Relaxed point defects in AsSb3Te6 (Cm)

Each is one defect in a periodic cell, named by the atoms that it adds and removes. Nearby atoms may have rearranged, and its site needn't be the most stable one. Unless it was free, the lattice is the bulk crystal's, which may come from another functional.

As in place of one Te atom (As6Sb15Te29, charge -1), relaxed in r2SCAN+rVV10:
50
Lattice="-0.8739 -8.4557 7.2805 -10.3111 6.3418 0.006 -9.4373 -6.3418 -7.2745" pbc="T T T"
Te -13.341 -4.265 -6.472
Sb -18.013 -2.155 -5.845
Sb -11.717 -2.111 -5.069
Sb -11.644 -6.291 -5.037
Te -16.425 -4.258 -4.393
Te -16.462 -0.008 -4.341
Te -9.841 -8.498 -3.577
Te -9.892 -4.259 -3.586
Te -9.855 -0.03 -3.563
Te -13.817 -6.341 -2.866
Te -13.826 -2.114 -2.855
Te -13.82 2.117 -2.852
As -7.998 -6.27 -2.175
As -18.341 -4.198 -2.241
As -7.92 -1.857 -2.089
Sb -12.243 -8.471 -1.442
Sb -12.25 -4.244 -1.434
Sb -12.254 -0.022 -1.417
Sb -12.26 4.219 -1.433
Te -6.618 -8.483 -0.91
Te -16.901 -6.382 -0.908
Te -6.583 -4.225 -0.866
As -6.655 -0.008 -0.906
Te -10.338 -10.576 -0.052
Te -10.337 2.102 -0.053
Te -10.342 -6.35 -0.045
Te -10.357 -2.13 -0.021
Te -14.247 -8.473 0.811
Te -3.95 -6.352 0.808
Te -14.237 -4.245 0.843
Te -3.932 -2.123 0.808
Sb -8.462 -0.024 1.299
Sb -8.597 -12.699 1.469
Sb -8.6 -8.49 1.468
Sb -8.598 -4.263 1.481
Sb -12.559 -6.314 2.246
Sb -2.278 -4.205 2.191
Sb -12.544 -2.125 2.253
Te -7.008 -6.4 2.945
Te -6.993 -2.141 2.891
Te -7.021 -10.56 2.964
Te -10.784 -4.254 3.695
Te -10.685 -0.025 3.693
Te -4.37 -4.235 4.42
Te -4.404 -8.448 4.46
As -8.866 -2.044 5.051
As -8.764 -6.492 5.169
Sb -2.744 -6.359 5.803
Te -7.439 -4.321 6.394
Te -11.185 -2.118 7.231

Te in place of one Sb atom (As5Sb14Te31, charge -1), relaxed in r2SCAN+rVV10:
50
Lattice="-0.8739 -8.4557 7.2805 -10.3111 6.3418 0.006 -9.4373 -6.3418 -7.2745" pbc="T T T"
Te -13.333 -4.287 -6.462
Sb -18.005 -2.17 -5.817
Sb -11.636 -6.298 -5.033
Sb -11.63 -2.051 -5.033
Te -16.419 -0.025 -4.367
Te -16.405 -4.266 -4.345
Te -9.822 -8.536 -3.592
Te -9.871 -4.222 -3.591
Te -9.958 0.017 -3.597
Te -13.79 -6.316 -2.86
Te -13.834 -2.091 -2.893
Te -13.784 2.164 -2.909
As -7.989 -6.288 -2.227
As -18.232 -4.141 -2.163
As -7.912 -2.048 -2.155
Sb -12.188 -8.455 -1.467
Sb -12.226 -4.197 -1.442
Sb -12.385 0.013 -1.414
Sb -12.169 4.219 -1.406
Te -6.565 -4.215 -0.972
Te -6.547 -8.446 -0.879
Te -16.855 -6.326 -0.872
Te -6.395 -0.207 -0.804
Te -10.31 -10.569 -0.056
Te -10.314 -6.321 -0.074
Te -10.327 -2.101 -0.026
Te -10.297 2.074 -0.038
Te -4.268 -6.095 0.619
Te -14.192 -8.399 0.805
Te -14.249 -4.127 0.807
Te -3.831 -2.167 0.842
Sb -8.55 -12.688 1.441
Sb -8.532 -4.244 1.442
Sb -8.614 -8.448 1.488
Sb -8.516 -0.07 1.455
Sb -12.563 -6.328 2.204
Sb -2.345 -4.3 2.159
Te -12.507 -2.176 2.307
Te -7.013 -10.568 2.9
Te -6.943 -6.366 2.909
Te -6.95 -2.166 2.95
Te -10.645 -0.153 3.72
Te -10.459 -4.354 3.832
Te -4.413 -8.466 4.449
Te -4.385 -4.228 4.438
As -8.808 -6.133 5.104
As -8.877 -2.058 5.05
Sb -2.805 -6.375 5.847
Te -7.348 -4.279 6.459
Te -11.176 -2.126 7.237

Te in place of one Sb atom (As5Sb14Te31, charge -3), relaxed in r2SCAN+rVV10:
50
Lattice="-0.8739 -8.4557 7.2805 -10.3111 6.3418 0.006 -9.4373 -6.3418 -7.2745" pbc="T T T"
Te -13.328 -4.291 -6.49
Sb -17.991 -2.179 -5.788
Sb -11.582 -6.337 -5.044
Sb -11.604 -2.066 -5.002
Te -16.346 -4.276 -4.356
Te -16.388 0.003 -4.328
Te -9.833 -8.576 -3.599
Te -9.904 -4.216 -3.573
Te -9.987 0.065 -3.627
Te -13.8 -6.352 -2.917
Te -13.877 -2.059 -2.862
Te -13.82 2.147 -2.902
As -18.315 -4.448 -2.307
As -7.96 -2.03 -2.167
As -7.888 -6.278 -2.137
Sb -12.134 -8.467 -1.453
Sb -12.423 -4.231 -1.407
Sb -12.372 0.018 -1.394
Sb -12.174 4.233 -1.438
Te -6.58 -4.166 -0.945
Te -6.452 -8.285 -0.799
Te -16.71 -6.34 -0.822
Te -6.41 -0.256 -0.815
Te -10.318 -10.583 -0.054
Te -10.323 -6.3 -0.079
Te -10.35 -2.08 0.049
Te -10.272 2.091 -0.044
Te -4.279 -6.12 0.64
Te -14.607 -4.322 0.624
Te -14.169 -8.419 0.813
Te -3.803 -2.195 0.849
Sb -8.503 -8.388 1.406
Sb -8.486 -0.074 1.405
Sb -8.557 -12.683 1.485
Sb -8.594 -4.226 1.469
Sb -2.346 -4.367 2.123
Sb -12.632 -6.271 2.168
Te -12.486 -2.091 2.374
Te -7.008 -10.574 2.883
Te -6.919 -6.322 2.948
Te -6.955 -2.169 2.97
Te -10.538 -4.303 3.796
Te -10.455 0.026 3.817
Te -4.395 -8.477 4.398
Te -4.346 -4.245 4.432
As -8.873 -6.109 5.053
As -8.768 -2.038 5.115
Sb -2.776 -6.376 5.857
Te -7.382 -4.251 6.423
Te -11.167 -2.152 7.225

Te in place of one Sb atom (As5Sb14Te31, charge -2, atomic moments summing to 0.6 μB), loosely relaxed in r2SCAN+rVV10:
50
Lattice="-0.8739 -8.4557 7.2805 -10.3111 6.3418 0.006 -9.4373 -6.3418 -7.2745" pbc="T T T"
Te -13.322 -4.283 -6.472
Sb -18 -2.177 -5.798
Sb -11.601 -6.326 -5.04
Sb -11.618 -2.067 -5.008
Te -16.378 -4.284 -4.349
Te -16.393 -0.011 -4.329
Te -9.835 -8.57 -3.597
Te -9.899 -4.215 -3.581
Te -9.97 0.054 -3.625
Te -13.8 -6.341 -2.904
Te -13.863 -2.071 -2.876
Te -13.807 2.167 -2.904
As -18.334 -4.392 -2.292
As -7.953 -2.028 -2.175
As -7.882 -6.268 -2.128
Sb -12.172 -8.472 -1.454
Sb -12.354 -4.227 -1.433
Sb -12.365 0.018 -1.416
Sb -12.177 4.226 -1.423
Te -6.552 -4.178 -0.942
Te -6.461 -8.362 -0.826
Te -16.762 -6.335 -0.847
Te -6.419 -0.23 -0.822
Te -10.319 -10.58 -0.052
Te -10.312 -6.311 -0.071
Te -10.365 -2.087 0.015
Te -10.276 2.091 -0.044
Te -4.27 -6.112 0.635
Te -14.517 -4.242 0.679
Te -14.181 -8.413 0.817
Te -3.807 -2.18 0.853
Sb -8.52 -8.407 1.42
Sb -8.497 -0.077 1.422
Sb -8.552 -12.695 1.485
Sb -8.579 -4.233 1.457
Sb -2.323 -4.322 2.146
Sb -12.614 -6.292 2.177
Te -12.546 -2.144 2.327
Te -7.004 -10.57 2.892
Te -6.942 -6.337 2.931
Te -6.944 -2.16 2.96
Te -10.525 -4.325 3.802
Te -10.512 -0.031 3.791
Te -4.395 -8.466 4.417
Te -4.351 -4.239 4.433
As -8.849 -6.104 5.074
As -8.782 -2.042 5.103
Sb -2.765 -6.361 5.867
Te -7.362 -4.255 6.44
Te -11.163 -2.137 7.237

Te in place of one As atom (As4Sb15Te31, charge -1), relaxed in r2SCAN+rVV10:
50
Lattice="-0.8739 -8.4557 7.2805 -10.3111 6.3418 0.006 -9.4373 -6.3418 -7.2745" pbc="T T T"
Te -13.414 -4.169 -6.508
Sb -17.987 -2.105 -5.837
Sb -11.81 -2.101 -5.122
Sb -11.666 -6.252 -5.046
Te -16.298 0.016 -4.479
Te -16.42 -4.239 -4.372
Te -10.117 -4.072 -3.744
Te -9.897 -8.426 -3.611
Te -9.678 -0.075 -3.528
Te -13.832 -6.292 -2.899
Te -13.879 -2.09 -2.866
Te -13.794 2.086 -2.843
Te -7.932 -6.118 -2.167
As -18.215 -4.182 -2.131
As -7.924 -1.915 -2.145
Sb -12.274 -8.417 -1.456
Sb -12.259 -4.235 -1.438
Sb -12.201 -0.044 -1.429
Sb -12.277 4.207 -1.447
Te -16.931 -6.348 -0.931
Te -6.333 -4.189 -0.753
Te -6.529 -0.015 -0.848
Te -16.592 -2.577 -0.682
Te -10.354 -10.537 -0.058
Te -10.33 2.118 -0.06
Te -10.33 -6.347 -0.039
Te -10.316 -2.138 -0.023
Te -14.393 -8.319 0.711
Te -3.922 -6.397 0.802
Te -3.957 -2.139 0.785
Te -14.17 -4.333 0.911
Sb -8.63 -12.694 1.405
Sb -8.477 -8.518 1.446
Sb -8.531 -4.253 1.487
Sb -8.608 -0.01 1.473
Sb -12.547 -6.357 2.224
Sb -2.27 -4.176 2.209
Sb -12.538 -2.102 2.238
Te -6.953 -6.382 2.927
Te -6.991 -2.138 2.94
Te -7.004 -10.615 2.958
Te -10.68 -4.318 3.706
Te -10.756 -0.021 3.684
Te -4.404 -8.432 4.404
Te -4.39 -4.19 4.391
As -8.915 -6.301 5.038
As -8.861 -2.067 5.096
Sb -2.805 -6.327 5.804
Te -7.442 -4.225 6.374
Te -11.195 -2.108 7.212

Te in place of one As atom (As9Sb30Te61, charge +1), relaxed in r2SCAN+rVV10:
100
Lattice="-1.7477 0 14.561 10.3111 -10.5696 -0.006 10.3111 10.5696 -0.006" pbc="T T T"
Te 6.461 -4.204 0.776
Te 16.794 -2.114 0.785
Te 6.478 0.008 0.791
Te 16.794 2.108 0.788
Te 6.484 4.218 0.789
Sb 12.057 -8.445 1.417
Sb 12.064 8.439 1.417
Sb 12.027 -4.222 1.467
Sb 12.028 -0.004 1.456
Sb 12.033 4.217 1.459
Sb 8.082 -6.281 2.173
Sb 8.129 -2.086 2.198
Sb 18.433 0.015 2.183
Sb 8.14 2.122 2.199
Sb 8.084 6.319 2.168
Te 3.362 -0.016 2.84
Te 13.566 -6.341 2.971
Te 13.557 -2.121 2.974
Te 13.56 2.093 2.971
Te 13.579 6.312 2.968
Te 9.905 -8.404 3.666
Te 9.914 -4.238 3.705
Te 9.918 -0.023 3.702
Te 9.926 4.204 3.706
Te 9.942 8.396 3.697
Te 6.045 -6.337 4.381
Te 6.047 -2.11 4.373
Te 16.366 0.002 4.368
Te 6.054 2.124 4.372
Te 6.046 6.34 4.373
As 11.771 -6.232 5.094
As 11.736 -2.046 5.073
Te 1.354 0.045 5.071
As 11.733 2.159 5.063
As 11.785 6.336 5.089
Sb 7.558 -8.462 5.831
Sb 7.565 -4.235 5.835
Sb 7.554 -0.012 5.824
Sb 7.568 4.213 5.826
Sb 7.563 8.437 5.825
Te 13.116 -4.216 6.4
Te 13.108 -0.028 6.387
Te 13.118 4.163 6.391
Te 2.889 -2.297 6.477
Te 2.871 2.234 6.475
Te 9.449 -6.341 7.225
Te 9.442 -2.114 7.222
Te 9.449 2.109 7.221
Te 9.458 6.337 7.226
Te 9.438 10.564 7.279
Te 5.606 -4.241 8.083
Te 15.924 -2.12 8.07
Te 5.605 0.004 8.073
Te 15.92 2.113 8.073
Te 5.613 4.231 8.074
Sb 11.143 -4.215 8.745
Sb 11.156 0 8.743
Sb 11.147 4.215 8.74
Sb 11.17 -8.42 8.773
Sb 11.179 8.419 8.766
Sb 7.263 -6.325 9.481
Sb 7.249 -2.092 9.469
Sb 17.521 0.018 9.501
Sb 7.254 2.127 9.469
Sb 7.262 6.359 9.471
Te 12.681 -6.333 10.271
Te 12.679 -2.125 10.258
Te 2.38 -0.006 10.268
Te 12.68 2.1 10.256
Te 12.69 6.311 10.274
Te 9.058 -8.48 10.998
Te 9.05 -4.247 10.992
Te 9.047 -0.024 10.984
Te 9.057 4.203 10.989
Te 9.063 8.436 10.993
Te 5.183 -6.34 11.655
Te 5.175 -2.103 11.652
Te 15.479 0.004 11.664
Te 5.184 2.119 11.656
Te 5.187 6.35 11.657
As 0.549 0.069 12.346
As 10.849 -6.256 12.36
As 10.859 -2.048 12.358
As 10.86 2.174 12.355
As 10.856 6.386 12.356
Sb 6.695 -8.46 13.122
Sb 6.681 -4.229 13.101
Sb 6.696 -0.011 13.107
Sb 6.701 4.212 13.095
Sb 6.696 8.437 13.114
Te 12.224 -4.244 13.672
Te 1.93 -2.154 13.66
Te 12.232 -0.029 13.669
Te 1.924 2.099 13.663
Te 12.232 4.19 13.668
Te 8.567 -6.34 14.505
Te 8.57 -2.118 14.501
Te -1.726 -0.002 14.509
Te 8.574 2.111 14.5
Te 8.573 6.336 14.508

Te in place of one Sb atom (As10Sb29Te61, charge +1), relaxed in r2SCAN+rVV10:
100
Lattice="-1.7477 0 14.561 10.3111 -10.5696 -0.006 10.3111 10.5696 -0.006" pbc="T T T"
Te 6.473 -4.23 0.785
Te 16.787 -2.118 0.784
Te 6.468 -0.004 0.782
Te 16.787 2.116 0.786
Te 6.477 4.218 0.792
Te 11.986 0.002 1.449
Sb 12.014 -8.456 1.452
Sb 12.02 -4.242 1.452
Sb 12.01 4.247 1.458
Sb 12.017 8.459 1.458
Sb 8.116 -6.328 2.192
Sb 8.092 -2.109 2.189
Sb 18.425 0.021 2.184
Sb 8.102 2.14 2.197
Sb 8.114 6.368 2.2
Te 13.55 -6.358 2.97
Te 13.558 -2.132 2.984
Te 3.234 -0.007 2.976
Te 13.539 2.105 2.977
Te 13.545 6.338 2.975
Te 9.915 -8.474 3.704
Te 9.919 -4.248 3.705
Te 9.943 -0.026 3.716
Te 9.911 4.209 3.708
Te 9.912 8.437 3.706
Te 6.027 -6.349 4.359
Te 6.038 -2.109 4.37
Te 16.351 0.01 4.369
Te 6.038 2.122 4.374
Te 6.021 6.359 4.37
As 11.726 -6.279 5.062
As 11.727 -2.06 5.085
As 1.418 0.072 5.071
As 11.714 2.187 5.089
As 11.721 6.42 5.07
Sb 7.55 -4.244 5.821
Sb 7.541 -0.007 5.83
Sb 17.863 2.102 5.812
Sb 7.55 4.224 5.831
Sb 7.547 8.452 5.823
Te 13.101 -4.264 6.387
Te 2.78 -2.134 6.389
Te 13.093 -0.027 6.393
Te 2.782 2.089 6.39
Te 13.091 4.21 6.385
Te 9.434 -6.341 7.218
Te 9.44 -2.116 7.211
Te 19.734 0 7.217
Te 9.437 2.115 7.217
Te 9.431 6.341 7.218
Te 5.603 -4.229 8.068
Te 15.908 -2.107 8.068
Te 5.609 -0.002 8.06
Te 15.916 2.119 8.071
Te 5.601 4.227 8.073
Sb 11.142 -8.454 8.737
Sb 11.143 -4.234 8.731
Sb 11.151 0.003 8.739
Sb 11.147 4.241 8.736
Sb 11.142 8.46 8.737
Sb 7.247 -6.323 9.46
Sb 7.253 -2.097 9.472
Sb 17.554 0.025 9.463
Sb 7.248 2.14 9.478
Sb 7.241 6.375 9.465
Te 12.675 -6.356 10.246
Te 12.679 -2.125 10.249
Te 2.363 -0.009 10.251
Te 12.681 2.113 10.251
Te 12.673 6.341 10.251
Te 9.042 -8.474 10.985
Te 9.053 -4.242 10.991
Te 9.044 -0.023 10.983
Te 9.042 4.209 10.985
Te 9.041 8.437 10.985
Te 5.169 -2.103 11.641
Te 5.167 2.119 11.65
Te 5.169 -6.327 11.659
Te 15.458 0.014 11.664
Te 5.163 6.352 11.651
As 10.86 -6.285 12.349
As 10.847 -2.065 12.333
As 10.851 2.207 12.339
As 0.541 0.07 12.352
As 10.854 6.425 12.35
Sb 6.67 -4.249 13.093
Sb 6.671 -0.009 13.097
Sb 16.99 2.099 13.104
Sb 6.667 4.234 13.101
Sb 6.674 8.454 13.109
Te 12.223 -4.265 13.662
Te 1.91 -2.132 13.672
Te 12.212 -0.024 13.656
Te 1.912 2.084 13.671
Te 12.214 4.215 13.665
Te 8.565 -6.337 14.499
Te 8.586 -2.11 14.502
Te 18.87 -0.002 14.491
Te 8.568 2.125 14.49
Te 8.558 6.341 14.5
